Relaxed structures from a DFT study of N on O's site in amorphous Ga-Zn oxide (Ga:Zn = 1:5)

They can include metastable forms and reference structures, such as a clean host or a free molecule. Learned potentials proposed many of the starting structures, and made any amorphous part.

A periodic cell (Ga12NO77Zn60, charge +1), relaxed in r2SCAN:
150
Lattice="12.244 0 0 0 12.244 0 0 0 12.244" pbc="T T T"
O 2.569 9.807 0.051
O 7.625 10.475 0.117
Zn 8.85 11.94 0.153
Ga 1.031 3.567 0.258
O 5.005 12.11 0.287
Ga 3.711 8.354 0.352
Ga 8.773 9.105 0.395
Zn 7.558 2.26 0.493
O 10.448 9.784 0.484
Zn 5.753 10.313 0.458
O 0.213 0.368 0.669
O 0.91 5.338 0.743
O 9.513 2.499 0.902
Zn 5.848 4.338 1.109
Zn 11.4 6.192 1.186
Zn 2.771 5.819 1.341
O 9.637 5.508 1.396
Zn 11.341 11.307 1.481
O 5.095 8.856 1.612
O 3.187 1.362 1.819
O 0.565 2.803 1.838
O 4.098 4.603 1.834
O 2.592 7.67 1.853
O 0.323 9.756 1.943
Zn 2.221 10.177 1.926
Ga 1.301 1.114 1.954
O 6.318 2.403 2.002
O 8.306 8.32 2.021
O 9.599 12.099 2.017
Zn 5.207 0.691 2.104
O 6.512 5.806 2.383
Ga 9.605 1.643 2.542
Zn 6.428 7.712 2.475
Zn 10.775 8.985 2.543
O 11.573 7.229 2.841
Zn 3.507 3.013 2.863
Zn 8.437 5.657 2.862
Zn 1.14 7.911 3.01
N 8.929 9.326 3.023
O 6.138 11.443 2.969
Zn 8.108 11.136 3.161
Zn 5.048 9.844 3.367
Zn 5.015 5.283 3.536
O 3.231 10.493 3.498
O 1.084 0.286 3.558
Zn 0.171 3.562 3.61
O 10.893 2.169 3.728
O 8.239 1.515 3.787
Ga 6.838 2.761 3.92
O 2.06 3.731 3.995
O 5.067 3.381 4.171
O 7.993 4.207 4.309
O 6.152 8.476 4.321
Zn 10.685 6.515 4.392
Zn 2.739 0.031 4.471
O 8.752 6.721 4.522
O 4.451 0.823 4.68
Zn 11.94 0.856 4.749
O 11.222 4.653 4.721
O 3.752 6.166 4.662
Zn 8.225 8.616 4.691
Zn 9.72 3.41 4.838
O 1.058 8.567 4.795
Zn 6.033 11.902 4.975
Zn 2.53 9.701 5.149
O 7.888 11.331 5.178
Ga 2.712 4.822 5.285
Zn 8.988 0.611 5.512
Zn 4.942 7.477 5.541
Zn 7.68 5.588 5.738
Ga 4.715 2.224 5.889
O 6.584 2.248 5.951
O 10.765 12.095 5.952
O 2.143 11.385 6.217
O 0.452 1.864 6.26
O 11.286 6.976 6.261
O 3.766 8.799 6.31
Ga 0.229 8.374 6.365
O 9.416 2.371 6.465
O 3.663 3.652 6.503
O 8.818 9.065 6.521
O 1.425 5.002 6.641
Zn 11.7 4.986 6.591
O 5.959 6.125 6.611
O 5.602 10.948 6.693
Zn 7.104 9.841 6.919
Zn 1.786 2.925 7.044
Zn 10.004 10.613 6.979
Zn 0.404 11.854 7.024
O 11.864 9.906 7.214
Zn 9.708 7.483 7.289
Zn 3.744 11.313 7.29
Ga 7.778 2.433 7.365
O 4.409 1.051 7.497
Zn 11.137 2.016 7.463
O 8.543 5.986 7.507
Zn 4.665 5.053 7.59
Zn 6.117 0.149 7.95
O 1.255 7.964 7.934
Ga 3.086 8.469 7.954
O 7.908 0.739 8.05
O 11.016 3.967 8.102
Zn 1.75 6.046 8.224
Zn 6.883 6.793 8.259
O 3.621 6.768 8.428
O 11.963 0.564 8.658
O 7.536 3.585 8.734
O 6.909 8.783 8.689
Zn 9.168 4.638 8.768
O 2.065 2.607 8.881
O 3.424 10.013 8.927
Zn 12.059 8.974 9.002
O 9.558 10.825 8.951
O 10.396 7.99 9.06
Zn 3.711 1.566 9.208
O 4.446 4.388 9.382
Zn 8.759 9.163 9.429
Zn 5.327 9.735 9.565
Zn 8.716 0.284 9.696
O 5.938 11.521 9.666
Zn 0.936 1.41 9.941
Zn 11.731 4.264 9.888
O 1.17 5.298 9.884
Zn 11.251 11.432 9.899
O 6.316 6.162 10.008
Zn 2.705 3.977 10.096
Zn 6.171 3.775 10.161
Zn 4.388 6.244 10.198
O 0.4 10.142 10.409
O 2.552 0.428 10.534
O 9.977 5.038 10.544
O 5.019 2.009 10.624
Zn 2.341 10.76 10.588
Zn 10.275 6.957 10.697
Ga 5.907 0.453 11.03
Zn 6.716 7.715 10.966
O 10.168 0.275 11.065
O 12.195 2.818 11.133
O 8.593 8.014 11.169
O 5.188 8.829 11.296
O 7.64 0.93 11.361
Zn 1.281 6.538 11.371
O 3.232 6.768 11.655
O 11.849 7.391 11.799
O 2.69 3.25 11.865
O 7.096 4.018 11.932
Zn 3.468 1.443 12.022
Zn 11.035 1.625 12.15
Zn 8.992 4.53 12.163
Zn 0.078 9.264 12.164

A periodic cell (Ga12NO77Zn60, charge +1), relaxed in HSE06:
150
Lattice="12.244 0 0 0 12.244 0 0 0 12.244" pbc="T T T"
O 2.586 9.807 0.045
O 7.626 10.478 0.111
Zn 8.847 11.947 0.168
Ga 1.026 3.565 0.259
Ga 3.713 8.353 0.345
O 5.013 12.113 0.292
Ga 8.77 9.116 0.398
Zn 5.752 10.306 0.434
Zn 7.571 2.281 0.488
O 10.443 9.782 0.503
O 0.209 0.382 0.682
O 0.909 5.333 0.74
O 9.513 2.484 0.916
Zn 5.852 4.328 1.13
Zn 11.397 6.191 1.186
Zn 2.773 5.826 1.33
O 9.631 5.506 1.393
Zn 11.346 11.313 1.488
O 5.098 8.852 1.596
O 3.181 1.361 1.819
O 0.571 2.812 1.841
O 4.09 4.602 1.835
O 2.589 7.677 1.849
O 0.318 9.758 1.942
Zn 2.219 10.16 1.916
Ga 1.299 1.125 1.959
O 6.329 2.404 2.007
O 8.294 8.345 2.021
O 9.598 12.094 2.029
Zn 5.222 0.688 2.102
O 6.504 5.805 2.389
Ga 9.603 1.633 2.548
Zn 6.423 7.712 2.477
Zn 10.771 8.97 2.535
O 11.573 7.22 2.844
Zn 3.499 3.015 2.863
Zn 8.425 5.647 2.862
Zn 1.135 7.904 3.012
N 8.918 9.305 3.008
O 6.139 11.444 2.987
Zn 8.11 11.12 3.178
Zn 5.047 9.843 3.345
Zn 5.005 5.266 3.535
O 3.227 10.48 3.493
O 1.085 0.295 3.554
Zn 0.169 3.563 3.613
O 10.891 2.165 3.726
O 8.244 1.527 3.795
Ga 6.839 2.763 3.926
O 2.057 3.727 4.006
O 5.07 3.371 4.17
O 7.99 4.204 4.316
O 6.145 8.47 4.316
Zn 10.691 6.503 4.398
Zn 2.74 0.016 4.463
O 8.758 6.713 4.515
O 4.446 0.822 4.691
Zn 11.946 0.864 4.749
O 11.216 4.643 4.727
O 3.751 6.152 4.669
Zn 8.223 8.602 4.684
Zn 9.715 3.396 4.839
O 1.063 8.552 4.8
Zn 6.042 11.909 4.983
Zn 2.527 9.696 5.144
O 7.898 11.334 5.19
Ga 2.715 4.812 5.29
Zn 9 0.613 5.51
Zn 4.933 7.475 5.538
Zn 7.682 5.596 5.74
Ga 4.716 2.216 5.892
O 10.775 12.091 5.948
O 6.581 2.247 5.957
O 2.144 11.377 6.212
O 0.462 1.855 6.269
O 11.295 6.973 6.263
O 3.765 8.802 6.31
Ga 0.234 8.369 6.364
O 9.413 2.366 6.474
O 3.671 3.647 6.5
O 8.821 9.063 6.51
O 1.435 4.996 6.647
Zn 11.712 4.981 6.588
O 5.958 6.128 6.612
O 5.611 10.954 6.699
Zn 7.118 9.854 6.923
Zn 10.014 10.606 6.971
Zn 0.405 11.857 7.022
Zn 1.793 2.924 7.052
O 11.869 9.898 7.204
Zn 9.715 7.485 7.281
Zn 3.748 11.309 7.276
Ga 7.776 2.427 7.366
O 4.402 1.048 7.5
Zn 11.144 2.013 7.462
O 8.547 5.993 7.504
Zn 4.664 5.051 7.591
O 1.258 7.967 7.928
Ga 3.084 8.472 7.946
Zn 6.106 0.151 7.963
O 7.893 0.749 8.069
O 11.02 3.964 8.101
Zn 1.755 6.053 8.225
Zn 6.886 6.799 8.252
O 3.617 6.777 8.422
O 11.973 0.565 8.664
O 7.539 3.588 8.723
O 6.917 8.791 8.69
Zn 9.172 4.637 8.756
O 2.074 2.606 8.886
O 3.425 10.007 8.92
O 9.557 10.832 8.943
Zn 12.062 8.979 8.99
O 10.395 7.999 9.053
Zn 3.708 1.554 9.214
O 4.443 4.403 9.391
Zn 8.767 9.169 9.424
Zn 5.326 9.745 9.561
Zn 8.704 0.278 9.708
O 5.931 11.53 9.681
Zn 0.943 1.419 9.944
Zn 11.727 4.267 9.888
O 1.17 5.3 9.88
Zn 11.241 11.442 9.894
O 6.317 6.176 9.999
Zn 2.706 3.974 10.103
Zn 6.173 3.78 10.152
Zn 4.391 6.261 10.187
O 0.387 10.14 10.409
O 2.549 0.421 10.537
O 9.976 5.055 10.532
O 5.016 2.008 10.625
Zn 2.331 10.754 10.585
Zn 10.276 6.973 10.69
Zn 6.728 7.726 10.945
Ga 5.907 0.462 11.039
O 10.161 0.272 11.073
O 12.19 2.824 11.137
O 8.598 8.03 11.175
O 5.191 8.825 11.285
O 7.635 0.932 11.374
Zn 1.28 6.525 11.374
O 3.235 6.771 11.656
O 11.849 7.387 11.798
O 2.677 3.241 11.866
O 7.09 4.029 11.932
Zn 3.462 1.438 12.023
Zn 8.975 4.57 12.144
Zn 11.029 1.627 12.15
Zn 0.057 9.262 12.161

A periodic cell (Ga12NO77Zn60, net moment 1 μB), relaxed in r2SCAN:
150
Lattice="12.244 0 0 0 12.244 0 0 0 12.244" pbc="T T T"
Zn 10.973 1.691 0.029
Ga 3.833 8.319 0.218
O 10.233 9.976 0.241
O 4.988 12.22 0.243
Ga 0.998 3.562 0.27
Zn 7.678 2.379 0.372
Ga 8.691 9.043 0.551
O 0.892 5.341 0.679
Zn 5.839 10.546 0.737
O 0.043 0.335 0.769
O 9.472 2.398 1.066
Zn 5.813 4.341 1.15
Zn 2.759 5.837 1.149
Zn 11.468 6.261 1.274
O 9.677 5.592 1.452
O 5.147 8.902 1.516
Zn 11.193 11.194 1.551
O 0.301 9.778 1.737
O 3.113 1.37 1.826
O 0.54 2.788 1.849
O 4.054 4.651 1.821
O 2.715 7.698 1.897
Zn 2.213 9.791 1.855
Zn 5.146 0.834 2.043
Ga 1.216 1.063 1.961
O 6.321 2.466 1.976
O 9.399 11.913 2.029
O 8.055 8.996 2.327
O 6.461 5.913 2.46
Zn 6.456 7.82 2.532
Ga 9.443 1.45 2.611
Zn 3.408 3.053 2.818
Zn 8.394 5.511 2.818
O 5.998 11.423 2.803
O 12.121 6.893 3.016
Zn 7.961 11.018 2.997
Zn 11.94 8.871 3.295
Zn 4.873 9.819 3.319
Zn 4.898 5.349 3.514
Zn 1.862 7.104 3.511
O 3.093 10.461 3.463
O 1.031 0.332 3.616
Zn 0.086 3.444 3.646
O 10.776 2.044 3.719
O 8.092 1.482 3.887
Ga 6.738 2.798 3.913
Zn 9.004 8.507 3.948
O 1.985 3.747 3.968
O 4.975 3.47 4.149
O 7.936 4.211 4.28
Zn 10.814 6.363 4.346
N 10.508 9.543 4.316
Zn 2.719 0.045 4.399
O 8.845 6.693 4.383
O 5.967 8.583 4.414
O 4.412 0.89 4.603
O 3.44 6.23 4.555
Zn 11.909 0.884 4.819
Zn 9.628 3.298 4.816
O 11.14 4.516 4.761
O 1.112 8.447 4.793
Zn 5.971 11.974 4.825
O 7.834 11.243 4.952
Zn 2.423 9.791 5.167
Ga 2.624 4.737 5.324
Zn 8.864 0.545 5.64
Zn 7.63 5.643 5.632
Zn 4.772 7.488 5.563
Ga 4.643 2.205 5.928
O 6.489 2.333 5.943
Zn 6.987 9.64 5.901
O 10.729 12.191 6.045
Zn 10.146 10.327 6.075
O 0.287 2.195 6.153
O 2.073 11.447 6.209
O 11.271 6.894 6.257
O 3.596 8.792 6.315
Ga 0.249 8.25 6.395
O 9.32 2.365 6.483
O 3.615 3.655 6.527
O 5.85 6.128 6.5
O 5.555 10.891 6.469
Zn 11.654 4.827 6.615
O 1.375 5.046 6.668
O 8.684 9.089 6.66
Zn 1.683 2.917 7.133
O 11.827 9.835 7.097
Zn 0.311 11.729 7.089
Zn 9.654 7.444 7.196
Zn 3.724 11.278 7.246
Ga 7.677 2.432 7.365
O 8.476 5.942 7.38
O 4.396 0.991 7.46
Zn 11.053 1.976 7.464
Zn 4.616 5.087 7.628
Zn 6.128 12.155 7.837
O 7.844 0.685 7.917
O 1.18 7.962 8.016
Ga 3.005 8.496 8.005
O 10.934 3.925 8.163
Zn 6.856 6.79 8.17
Zn 1.722 6.047 8.275
O 3.59 6.803 8.415
O 12.02 0.601 8.614
Zn 9.097 4.658 8.746
Zn 8.593 9.47 8.715
O 7.519 3.529 8.774
O 2.096 2.613 8.914
O 6.886 8.639 8.919
O 3.404 10.049 8.904
O 10.207 8.077 9
Zn 11.845 9.082 8.961
O 9.578 10.958 9.105
Zn 3.714 1.528 9.187
O 4.388 4.487 9.419
Zn 8.705 0.371 9.622
O 5.798 11.528 9.624
Zn 5.323 9.707 9.656
O 1.088 5.271 9.887
O 6.426 6.046 9.914
Zn 11.232 11.53 9.936
Zn 0.907 1.457 9.973
Zn 11.601 4.296 9.964
Zn 2.688 4.019 10.137
Zn 6.151 3.922 10.156
Zn 4.486 6.43 10.191
O 0.358 10.164 10.369
O 2.506 0.426 10.535
O 9.883 5.191 10.482
O 5.006 2.058 10.573
Zn 2.313 10.749 10.591
Zn 10.184 7.138 10.656
Zn 6.935 7.718 10.783
Ga 5.902 0.503 10.961
O 10.175 0.478 11.014
O 5.104 8.376 11.045
O 12.153 2.826 11.159
O 7.632 0.92 11.332
Zn 1.173 6.578 11.313
O 3.124 6.73 11.618
O 11.759 7.415 11.811
O 8.529 7.493 11.803
O 2.665 3.239 11.886
Zn 3.437 1.434 11.998
O 7.081 4.151 11.979
Zn 8.714 5.247 12.071
Zn 12.074 9.313 12.082
O 7.532 10.332 12.144
Zn 8.915 11.73 12.147
O 2.741 9.786 12.22

A periodic cell (Ga12NO77Zn60, net moment 1 μB), relaxed in HSE06:
150
Lattice="12.244 0 0 0 12.244 0 0 0 12.244" pbc="T T T"
Zn 10.971 1.696 0.026
Ga 3.831 8.321 0.212
Ga 0.993 3.564 0.264
O 10.228 9.977 0.26
O 4.989 12.221 0.251
Zn 7.675 2.381 0.37
Ga 8.686 9.05 0.554
O 0.894 5.339 0.672
Zn 5.834 10.545 0.738
O 0.044 0.352 0.781
O 9.466 2.397 1.067
Zn 2.768 5.835 1.129
Zn 5.826 4.336 1.165
Zn 11.468 6.258 1.272
O 9.674 5.586 1.453
O 5.139 8.902 1.516
Zn 11.199 11.205 1.548
O 0.303 9.786 1.735
O 3.11 1.378 1.823
O 0.544 2.801 1.846
O 4.056 4.651 1.816
Zn 2.214 9.782 1.848
O 2.719 7.689 1.895
Zn 5.145 0.835 2.043
Ga 1.217 1.08 1.965
O 6.324 2.467 1.984
O 9.401 11.923 2.036
O 8.052 8.998 2.327
O 6.461 5.917 2.465
Zn 6.447 7.825 2.532
Ga 9.443 1.456 2.608
Zn 3.406 3.061 2.819
Zn 8.391 5.511 2.826
O 5.995 11.427 2.814
O 12.123 6.88 3.018
Zn 7.956 11.024 2.99
Zn 11.96 8.855 3.282
Zn 4.875 9.823 3.314
Zn 4.894 5.34 3.507
Zn 1.868 7.102 3.511
O 3.091 10.453 3.465
O 1.037 0.352 3.613
Zn 0.084 3.462 3.634
O 10.771 2.051 3.714
O 8.093 1.487 3.882
Ga 6.741 2.801 3.917
Zn 8.982 8.498 3.947
O 1.985 3.753 3.972
O 4.983 3.469 4.149
O 7.937 4.207 4.291
N 10.515 9.507 4.311
Zn 2.717 0.033 4.399
Zn 10.823 6.359 4.355
O 8.855 6.684 4.384
O 5.967 8.584 4.415
O 4.406 0.894 4.605
O 3.444 6.222 4.56
Zn 11.912 0.903 4.813
Zn 9.629 3.294 4.822
O 11.141 4.512 4.768
O 1.116 8.439 4.796
Zn 5.982 11.991 4.829
O 7.848 11.243 4.945
Zn 2.422 9.784 5.166
Ga 2.635 4.731 5.324
Zn 8.884 0.549 5.615
Zn 7.635 5.649 5.637
Zn 4.772 7.489 5.565
Ga 4.645 2.193 5.931
O 6.489 2.31 5.941
Zn 6.987 9.657 5.9
O 10.738 12.175 6.019
Zn 10.151 10.316 6.063
O 0.299 2.177 6.172
O 2.071 11.438 6.205
O 11.282 6.894 6.26
O 3.603 8.799 6.317
Ga 0.247 8.254 6.39
O 9.318 2.351 6.486
O 3.626 3.65 6.519
O 5.851 6.132 6.505
O 5.564 10.909 6.468
Zn 11.668 4.825 6.613
O 1.39 5.033 6.671
O 8.684 9.084 6.654
Zn 1.697 2.923 7.135
O 11.828 9.829 7.098
Zn 0.302 11.729 7.086
Zn 9.664 7.444 7.195
Zn 3.725 11.272 7.237
Ga 7.677 2.422 7.362
O 8.48 5.951 7.382
O 4.386 0.988 7.461
Zn 11.06 1.979 7.467
Zn 4.619 5.083 7.63
O 7.827 0.697 7.944
Zn 6.118 12.164 7.854
O 1.185 7.965 8.002
Ga 3.005 8.497 7.997
O 10.934 3.925 8.159
Zn 6.861 6.794 8.17
Zn 1.725 6.055 8.27
O 3.588 6.808 8.407
O 12.015 0.595 8.62
O 7.511 3.541 8.748
Zn 9.098 4.656 8.738
Zn 8.607 9.458 8.704
O 2.1 2.609 8.915
O 6.888 8.641 8.919
O 3.402 10.04 8.899
O 10.213 8.074 9
Zn 11.852 9.076 8.955
O 9.556 10.956 9.131
Zn 3.709 1.514 9.193
O 4.387 4.497 9.424
Zn 8.687 0.364 9.642
Zn 5.324 9.703 9.65
O 5.777 11.531 9.635
O 1.088 5.274 9.877
O 6.422 6.052 9.911
Zn 11.213 11.533 9.936
Zn 0.909 1.46 9.969
Zn 11.6 4.299 9.959
Zn 6.157 3.935 10.147
Zn 2.689 4.015 10.136
Zn 4.484 6.441 10.181
O 0.344 10.16 10.37
O 2.498 0.421 10.54
O 9.882 5.195 10.475
O 4.997 2.05 10.578
Zn 2.3 10.745 10.591
Zn 10.175 7.141 10.662
Zn 6.934 7.718 10.777
Ga 5.892 0.502 10.969
O 10.167 0.478 11.027
O 5.106 8.379 11.05
O 12.15 2.833 11.158
O 7.618 0.915 11.342
Zn 1.169 6.566 11.312
O 3.123 6.74 11.613
O 11.758 7.414 11.809
O 8.527 7.509 11.804
O 2.655 3.241 11.885
Zn 3.432 1.437 11.995
O 7.081 4.151 11.977
Zn 8.723 5.235 12.07
Zn 12.058 9.31 12.085
O 2.75 9.787 12.219
O 7.531 10.338 12.161
Zn 8.913 11.735 12.165

A periodic cell (Ga12NO77Zn60, charge -1), relaxed in r2SCAN:
150
Lattice="12.244 0 0 0 12.244 0 0 0 12.244" pbc="T T T"
Zn 10.989 1.617 0.14
Ga 3.868 8.319 0.203
Zn 7.722 2.392 0.348
Ga 1.008 3.547 0.263
O 10.204 10.006 0.345
O 5.01 12.229 0.265
Ga 8.663 9.044 0.515
O 0.893 5.332 0.66
Zn 5.906 10.561 0.77
O 12.065 0.201 1.065
O 9.487 2.488 1.088
Zn 2.771 5.823 1.123
Zn 5.821 4.319 1.157
Zn 11.478 6.295 1.248
O 9.674 5.656 1.442
O 5.161 8.906 1.499
O 0.35 9.678 1.735
O 3.072 1.324 1.839
O 0.542 2.75 1.824
O 4.046 4.616 1.806
Zn 2.223 9.761 1.846
O 2.777 7.661 1.9
O 9.164 12.02 1.922
Ga 1.149 0.997 2.02
O 6.341 2.466 1.989
Zn 11.006 10.995 2.033
Zn 5.178 0.83 2.062
O 8.014 8.962 2.273
O 6.443 5.905 2.455
Zn 6.454 7.814 2.548
Ga 9.391 1.476 2.602
Zn 3.365 3.028 2.8
Zn 8.395 5.551 2.809
O 6.011 11.402 2.813
O 12.147 6.83 3.02
Zn 8.044 10.94 3.057
Zn 11.917 8.798 3.332
Zn 4.867 9.816 3.302
Zn 4.874 5.34 3.496
Zn 1.871 7.086 3.487
O 3.085 10.454 3.474
Zn 0.052 3.438 3.598
O 1.079 0.431 3.742
O 10.773 2.013 3.696
Zn 9.225 8.537 3.793
N 10.453 9.967 3.794
Ga 6.727 2.842 3.932
O 1.955 3.772 3.941
O 8.123 1.587 3.972
O 4.947 3.461 4.142
O 7.921 4.274 4.276
Zn 10.82 6.329 4.346
O 8.873 6.777 4.346
Zn 2.764 0.032 4.43
O 5.947 8.586 4.417
O 4.45 0.888 4.622
O 3.44 6.221 4.556
O 11.089 4.479 4.724
Zn 9.575 3.243 4.795
O 1.1 8.409 4.794
Zn 5.975 11.95 4.819
Zn 11.898 0.946 4.878
O 7.82 11.294 4.982
Zn 2.38 9.784 5.162
Ga 2.606 4.732 5.313
Zn 7.64 5.7 5.606
Zn 4.753 7.499 5.556
Zn 8.873 0.519 5.745
Zn 10.26 10.291 5.718
Ga 4.651 2.207 5.948
Zn 7.03 9.625 5.862
O 6.477 2.451 5.998
O 10.758 12.185 6.076
O 0.234 2.334 6.181
O 11.284 6.828 6.249
O 2.068 11.425 6.238
O 3.561 8.787 6.316
Ga 0.261 8.173 6.406
O 9.333 2.37 6.517
O 3.595 3.65 6.523
O 5.845 6.143 6.488
O 5.565 10.86 6.478
Zn 11.674 4.678 6.569
O 8.778 9.118 6.551
O 1.373 5.067 6.661
O 11.79 9.778 7.005
Zn 9.671 7.452 7.137
Zn 0.275 11.66 7.09
Zn 1.701 2.914 7.155
Zn 3.736 11.242 7.242
Ga 7.687 2.451 7.392
O 8.482 5.954 7.359
O 4.395 0.978 7.461
Zn 11.047 1.963 7.52
Zn 4.614 5.094 7.614
Zn 6.135 12.142 7.827
O 7.851 0.68 7.902
O 1.168 7.957 8.044
Ga 2.995 8.484 8.012
Zn 6.862 6.809 8.138
O 10.942 3.914 8.196
Zn 1.699 6.029 8.291
O 3.576 6.785 8.406
O 12.039 0.581 8.606
Zn 8.637 9.494 8.594
Zn 9.122 4.685 8.74
O 7.57 3.519 8.825
O 6.907 8.672 8.845
O 2.115 2.591 8.929
Zn 11.815 9.117 8.93
O 3.403 10.031 8.911
O 10.204 8.076 8.957
Zn 3.722 1.485 9.207
O 9.554 10.952 9.202
O 4.409 4.488 9.41
Zn 8.7 0.386 9.642
Zn 5.348 9.718 9.647
O 5.75 11.556 9.618
O 1.098 5.244 9.908
O 6.446 6.062 9.88
Zn 0.905 1.449 9.979
Zn 11.603 4.264 10.003
Zn 11.229 11.548 9.967
Zn 2.719 4.006 10.144
Zn 6.169 3.937 10.156
Zn 4.503 6.439 10.174
O 0.341 10.165 10.361
O 9.905 5.206 10.485
O 2.488 0.407 10.566
O 5 2.055 10.582
Zn 10.212 7.158 10.63
Zn 2.309 10.722 10.591
Zn 6.968 7.752 10.721
Ga 5.909 0.508 10.975
O 10.192 0.527 11.012
O 5.118 8.354 11
O 12.153 2.773 11.188
O 7.639 0.933 11.317
Zn 1.173 6.596 11.307
O 3.131 6.733 11.602
O 8.545 7.495 11.751
O 11.77 7.454 11.795
O 2.679 3.223 11.889
Zn 3.431 1.405 12.033
O 7.087 4.165 11.976
O 7.515 10.311 12.037
Zn 8.715 5.281 12.062
Zn 12.028 9.396 12.133
O 2.795 9.794 12.215
Zn 8.96 11.712 12.153

A periodic cell (Ga12NO77Zn60, charge -1), relaxed in HSE06:
150
Lattice="12.244 0 0 0 12.244 0 0 0 12.244" pbc="T T T"
Zn 10.991 1.616 0.143
Ga 3.867 8.32 0.193
Zn 7.722 2.391 0.342
Ga 1.002 3.552 0.256
O 5.013 12.224 0.275
O 10.198 9.999 0.357
Ga 8.658 9.046 0.516
O 0.894 5.331 0.658
Zn 5.907 10.558 0.776
O 12.068 0.212 1.085
O 9.481 2.479 1.091
Zn 2.78 5.822 1.106
Zn 5.835 4.312 1.172
Zn 11.476 6.297 1.25
O 9.672 5.647 1.442
O 5.151 8.905 1.498
O 0.356 9.683 1.731
O 3.065 1.331 1.833
O 0.539 2.759 1.815
O 4.049 4.616 1.799
Zn 2.228 9.748 1.836
O 2.777 7.653 1.9
O 9.165 12.025 1.93
Ga 1.147 1.013 2.029
O 6.344 2.465 1.995
Zn 11.004 10.992 2.036
Zn 5.181 0.828 2.06
O 8.006 8.957 2.268
O 6.443 5.907 2.46
Zn 6.442 7.817 2.549
Ga 9.388 1.477 2.603
Zn 3.359 3.036 2.796
Zn 8.394 5.554 2.815
O 6.012 11.402 2.824
O 12.138 6.835 3.025
Zn 8.048 10.942 3.059
Zn 11.932 8.807 3.326
Zn 4.866 9.819 3.297
Zn 4.867 5.33 3.488
Zn 1.866 7.087 3.485
O 3.082 10.449 3.475
Zn 0.046 3.452 3.579
O 10.767 2.017 3.692
O 1.091 0.478 3.754
Zn 9.214 8.53 3.777
N 10.45 9.951 3.79
Ga 6.727 2.846 3.934
O 1.951 3.785 3.937
O 8.122 1.594 3.97
O 4.952 3.459 4.14
O 7.918 4.272 4.284
O 8.886 6.771 4.346
Zn 2.765 0.021 4.428
Zn 10.832 6.321 4.365
O 5.943 8.587 4.418
O 4.449 0.89 4.626
O 3.441 6.216 4.559
O 11.086 4.47 4.723
Zn 9.57 3.237 4.796
O 1.103 8.408 4.798
Zn 5.984 11.96 4.823
Zn 11.9 0.976 4.883
O 7.831 11.298 4.983
Zn 2.384 9.778 5.163
Ga 2.614 4.728 5.309
Zn 7.646 5.707 5.609
Zn 4.751 7.498 5.556
Zn 8.886 0.522 5.741
Zn 10.266 10.288 5.708
Ga 4.654 2.197 5.95
Zn 7.035 9.637 5.86
O 6.476 2.44 5.999
O 10.773 12.183 6.067
O 0.234 2.354 6.202
O 2.07 11.419 6.235
O 11.298 6.828 6.252
O 3.568 8.791 6.32
Ga 0.26 8.175 6.401
O 9.33 2.363 6.52
O 3.603 3.644 6.511
O 5.846 6.149 6.493
O 8.781 9.114 6.548
O 5.574 10.872 6.479
Zn 11.699 4.622 6.557
O 1.388 5.057 6.661
O 11.793 9.773 7.005
Zn 9.686 7.449 7.136
Zn 0.273 11.651 7.092
Zn 1.723 2.921 7.159
Zn 3.739 11.236 7.236
Ga 7.686 2.446 7.388
O 8.486 5.963 7.36
O 4.388 0.977 7.462
Zn 11.049 1.954 7.528
Zn 4.613 5.093 7.613
Zn 6.128 12.151 7.84
O 7.842 0.689 7.914
O 1.173 7.961 8.031
Ga 2.996 8.482 8.006
Zn 6.868 6.814 8.137
O 10.94 3.903 8.198
Zn 1.694 6.037 8.284
O 3.57 6.788 8.399
O 12.04 0.572 8.612
Zn 8.653 9.485 8.582
Zn 9.128 4.682 8.73
O 7.566 3.527 8.806
O 6.911 8.674 8.846
O 2.121 2.587 8.931
Zn 11.828 9.105 8.927
O 3.402 10.023 8.905
O 10.211 8.075 8.958
Zn 3.719 1.471 9.214
O 9.531 10.952 9.223
O 4.411 4.495 9.412
Zn 5.351 9.717 9.637
O 5.735 11.56 9.625
Zn 8.679 0.38 9.659
O 1.098 5.247 9.899
O 6.439 6.071 9.875
Zn 0.908 1.452 9.977
Zn 11.601 4.264 9.999
Zn 11.208 11.549 9.963
Zn 2.722 4.002 10.143
Zn 6.18 3.959 10.148
Zn 4.5 6.45 10.164
O 0.327 10.165 10.36
O 9.905 5.211 10.477
O 2.479 0.403 10.572
O 4.983 2.043 10.595
Zn 10.204 7.161 10.634
Zn 2.296 10.719 10.591
Zn 6.965 7.755 10.714
Ga 5.897 0.504 10.984
O 10.184 0.527 11.024
O 5.118 8.358 11.001
O 12.151 2.776 11.188
O 7.623 0.929 11.32
Zn 1.168 6.583 11.308
O 3.132 6.741 11.598
O 8.54 7.505 11.752
O 11.77 7.453 11.792
O 2.668 3.229 11.889
Zn 3.425 1.411 12.03
O 7.088 4.165 11.975
O 7.516 10.313 12.049
Zn 8.725 5.274 12.059
Zn 12.017 9.392 12.135
O 2.799 9.79 12.209
Zn 8.962 11.71 12.166
